Relaxed crystal structures

Sc5GeS4 (I4/m), relaxed in r2SCAN:
{"group": "I4/m", "cell": {"a": 8.351, "c": 5.269}, "sites": [["Sc", "2a", 0, 0, 0], ["Sc", "8h", 0.2007, 0.4003, 0], ["Ge", "2b", 0, 0, 0.5], ["S", "8h", 0.0998, 0.6986, 0]]}

ScTi4N5 (I4/m), relaxed in r2SCAN:
{"group": "I4/m", "cell": {"a": 6.762, "c": 4.285}, "sites": [["Sc", "2a", 0, 0, 0], ["Ti", "8h", 0.199, 0.3996, 0], ["N", "2b", 0, 0, 0.5], ["N", "8h", 0.1003, 0.6944, 0]]}

Li4PdH5 (I4/m), relaxed in r2SCAN:
{"group": "I4/m", "cell": {"a": 6.354, "c": 3.963}, "sites": [["Pd", "2a", 0, 0, 0], ["Li", "8h", 0.202, 0.3945, 0], ["H", "2b", 0, 0, 0.5], ["H", "8h", 0.085, 0.7178, 0]]}

LiNi4H5 (I4/m), relaxed in r2SCAN:
{"group": "I4/m", "cell": {"a": 5.848, "c": 3.677}, "sites": [["Li", "2a", 0, 0, 0], ["Ni", "8h", 0.2026, 0.4011, 0], ["H", "2b", 0, 0, 0.5], ["H", "8h", 0.1237, 0.6841, 0]]}

Li4RhH5 (I4/m), relaxed in r2SCAN:
{"group": "I4/m", "cell": {"a": 6.304, "c": 3.988}, "sites": [["Rh", "2a", 0, 0, 0], ["Li", "8h", 0.2124, 0.3914, 0], ["H", "2b", 0, 0, 0.5], ["H", "8h", 0.071, 0.7339, 0]]}

ScTi4C5 (I4/m), relaxed in r2SCAN:
{"group": "I4/m", "cell": {"a": 6.94, "c": 4.393}, "sites": [["Sc", "2a", 0, 0, 0], ["Ti", "8h", 0.1997, 0.3996, 0], ["C", "2b", 0, 0, 0.5], ["C", "8h", 0.1034, 0.6912, 0]]}

MgNi4H5 (I4/m), relaxed in r2SCAN:
{"group": "I4/m", "cell": {"a": 5.97, "c": 3.803}, "sites": [["Mg", "2a", 0, 0, 0], ["Ni", "8h", 0.203, 0.399, 0], ["H", "2b", 0, 0, 0.5], ["H", "8h", 0.1335, 0.6723, 0]]}

Li4IrH5 (I4/m), relaxed in r2SCAN:
{"group": "I4/m", "cell": {"a": 6.268, "c": 4.117}, "sites": [["Ir", "2a", 0, 0, 0], ["Li", "8h", 0.2183, 0.3886, 0], ["H", "2b", 0, 0, 0.5], ["H", "8h", 0.0682, 0.7357, 0]]}

Li4CoH5 (I4/m), relaxed in r2SCAN:
{"group": "I4/m", "cell": {"a": 6.223, "c": 3.824}, "sites": [["Co", "2a", 0, 0, 0], ["Li", "8h", 0.2078, 0.3905, 0], ["H", "2b", 0, 0, 0.5], ["H", "8h", 0.0787, 0.73, 0]]}

Ti5C4O (I4/m), relaxed in r2SCAN:
{"group": "I4/m", "cell": {"a": 6.837, "c": 4.299}, "sites": [["Ti", "2a", 0, 0, 0], ["Ti", "8h", 0.1921, 0.3938, 0], ["O", "2b", 0, 0, 0.5], ["C", "8h", 0.0989, 0.7027, 0]]}

Ti4VC4N (I4/m), relaxed in r2SCAN:
{"group": "I4/m", "cell": {"a": 6.741, "c": 4.304}, "sites": [["V", "2a", 0, 0, 0], ["Ti", "8h", 0.2022, 0.4017, 0], ["N", "2b", 0, 0, 0.5], ["C", "8h", 0.0998, 0.703, 0]]}

Ti5C4H (I4/m), relaxed in r2SCAN:
{"group": "I4/m", "cell": {"a": 6.887, "c": 4.287}, "sites": [["Ti", "2a", 0, 0, 0], ["Ti", "8h", 0.1839, 0.3875, 0], ["H", "2b", 0, 0, 0.5], ["C", "8h", 0.0989, 0.7036, 0]]}

Ti5C4H (C2/m), relaxed in r2SCAN:
{"group": "C2/m", "cell": {"a": 10.167, "b": 3.079, "c": 7.506, "beta": 120.13}, "sites": [["H", "2a", 0, 0, 0], ["C", "4i", 0.7957, 0, 0.1964], ["C", "4i", 0.5992, 0, 0.3957], ["Ti", "2c", 0, 0, 0.5], ["Ti", "4i", 0.2039, 0, 0.3115], ["Ti", "4i", 0.3905, 0, 0.1141]]}

Ti5C4H (P3m1), relaxed in r2SCAN:
{"group": "P3m1", "cell": {"a": 3.08, "c": 12.416}, "sites": [["Ti", "1a", 0, 0, 0], ["Ti", "1b", "1/3", "2/3", 0.1959], ["Ti", "1c", "2/3", "1/3", 0.3916], ["Ti", "1b", "1/3", "2/3", 0.608], ["Ti", "1c", "2/3", "1/3", 0.8038], ["C", "1c", "2/3", "1/3", 0.1016], ["C", "1a", 0, 0, 0.3059], ["C", "1a", 0, 0, 0.6968], ["C", "1b", "1/3", "2/3", 0.8998], ["H", "1c", "2/3", "1/3", 0.5405]]}

Ti5C4H (C2/m), relaxed in r2SCAN:
{"group": "C2/m", "cell": {"a": 5.307, "b": 15.275, "c": 5.298, "beta": 109.33}, "sites": [["H", "4g", 0, 0.4034, 0], ["C", "2a", 0, 0, 0], ["C", "4g", 0, 0.201, 0], ["C", "2d", 0, 0.5, 0.5], ["C", "4h", 0, 0.0999, 0.5], ["C", "4h", 0, 0.3002, 0.5], ["Ti", "4i", 0.7636, 0, 0.2626], ["Ti", "8j", 0.2391, 0.0985, 0.2617], ["Ti", "8j", 0.2645, 0.2941, 0.2565]]}

Ti4MoC5 (I4/m), relaxed in PBEsol:
{"group": "I4/m", "cell": {"a": 6.787, "c": 4.291}, "sites": [["Mo", "2a", 0, 0, 0], ["Ti", "8h", 0.1998, 0.402, 0], ["C", "2b", 0, 0, 0.5], ["C", "8h", 0.1015, 0.6986, 0]]}

Sc4TiN5 (I4/m), relaxed in PBEsol:
{"group": "I4/m", "cell": {"a": 6.956, "c": 4.409}, "sites": [["Ti", "2a", 0, 0, 0], ["Sc", "8h", 0.2007, 0.4002, 0], ["N", "2b", 0, 0, 0.5], ["N", "8h", 0.0967, 0.7091, 0]]}

MgTi4N5 (I4/m), relaxed in PBEsol:
{"group": "I4/m", "cell": {"a": 6.666, "c": 4.201}, "sites": [["Mg", "2a", 0, 0, 0], ["Ti", "8h", 0.2005, 0.3964, 0], ["N", "2b", 0, 0, 0.5], ["N", "8h", 0.0984, 0.6964, 0]]}

LiTi4N5 (I4/m), relaxed in PBEsol:
{"group": "I4/m", "cell": {"a": 6.602, "c": 4.159}, "sites": [["Li", "2a", 0, 0, 0], ["Ti", "8h", 0.2045, 0.396, 0], ["N", "2b", 0, 0, 0.5], ["N", "8h", 0.101, 0.6942, 0]]}

Ti4VC5 (I4/m), relaxed in PBEsol:
{"group": "I4/m", "cell": {"a": 6.727, "c": 4.255}, "sites": [["V", "2a", 0, 0, 0], ["Ti", "8h", 0.2005, 0.4012, 0], ["C", "2b", 0, 0, 0.5], ["C", "8h", 0.0992, 0.704, 0]]}

Ti4VC5 (I4/m), relaxed in r2SCAN:
{"group": "I4/m", "cell": {"a": 6.78, "c": 4.288}, "sites": [["V", "2a", 0, 0, 0], ["Ti", "8h", 0.2006, 0.4009, 0], ["C", "2b", 0, 0, 0.5], ["C", "8h", 0.0992, 0.7042, 0]]}

Ti4VC5 (C2/m), relaxed in r2SCAN:
{"group": "C2/m", "cell": {"a": 10.061, "b": 3.032, "c": 7.426, "beta": 119.53}, "sites": [["V", "2a", 0, 0, 0], ["Ti", "4i", 0.8009, 0, 0.1982], ["Ti", "4i", 0.6008, 0, 0.3997], ["C", "2c", 0, 0, 0.5], ["C", "4i", 0.1972, 0, 0.2945], ["C", "4i", 0.4029, 0, 0.0972]]}

Ti4VC5 (R-3m), relaxed in r2SCAN:
{"group": "R-3m", "cell": {"a": 3.032, "c": 37.15}, "sites": [["V", "3a", 0, 0, 0], ["Ti", "6c", 0, 0, 0.2004], ["Ti", "6c", 0, 0, 0.3988], ["C", "3b", 0, 0, 0.5], ["C", "6c", 0, 0, 0.099], ["C", "6c", 0, 0, 0.3019]]}
